Relaxed structures from a DFT study of gaseous ZrF2Cl; name: chlorodifluorozirconium

They can include metastable forms and fragments. An ion may have rearranged or come apart. Learned potentials proposed many of the starting structures.

The neutral form of ZrF2Cl (1 Cl, 2 F and 1 Zr atoms, doublet), relaxed in ωB97X-D3(BJ):
4
pbc="F F F"
Zr 0.047 0.043 -0.085
F 0.918 -1.072 -1.362
F 0.035 1.931 -0.345
Cl -1 -0.902 1.792

The cation of ZrF2Cl (1 Cl, 2 F and 1 Zr atoms, charge +1, singlet), relaxed in ωB97X-D3(BJ):
4
pbc="F F F"
Zr -0.328 0.013 -0.327
F 0.973 -0.991 -1.157
F 0.158 1.786 -0.234
Cl -0.803 -0.808 1.717

The anion of ZrF2Cl (1 Cl, 2 F and 1 Zr atoms, charge -1, singlet), relaxed in ωB97X-D3(BJ):
4
pbc="F F F"
Zr 0.039 0.038 -0.072
F 0.871 -0.999 -1.49
F 0.057 1.969 -0.292
Cl -0.967 -1.009 1.855
